Relaxed crystal structures

BaV4O9 (P2/c), relaxed in r2SCAN+U:
{"group": "P2/c", "cell": {"a": 7.77, "b": 4.975, "c": 9.344, "beta": 111.35}, "sites": [["Ba", "2e", 0, 0.1721, 0.25], ["V", "4g", 0.3082, 0.2621, 0.6537], ["V", "4g", 0.4315, 0.2489, 0.0495], ["O", "2f", 0.5, 0.4522, 0.25], ["O", "4g", 0.1091, 0.3614, 0.6531], ["O", "4g", 0.2375, 0.0854, 0.0571], ["O", "4g", 0.3321, 0.407, 0.4664], ["O", "4g", 0.418, 0.0805, 0.8545]]}

BaV10O15 (Cmce), relaxed in r2SCAN+U:
{"group": "Cmce", "cell": {"a": 11.58, "b": 10.174, "c": 9.547}, "sites": [["Ba", "4a", 0, 0, 0], ["V", "8f", 0, 0.1773, 0.3687], ["V", "16g", 0.1248, 0.0861, 0.6416], ["V", "16g", 0.2442, 0.166, 0.1186], ["O", "4b", 0.5, 0, 0], ["O", "8d", 0.2601, 0, 0], ["O", "8e", 0.25, 0.3223, 0.25], ["O", "8f", 0, 0.1573, 0.7542], ["O", "16g", 0.123, 0.2381, 0.5032], ["O", "16g", 0.1258, 0.0866, 0.2578]]}
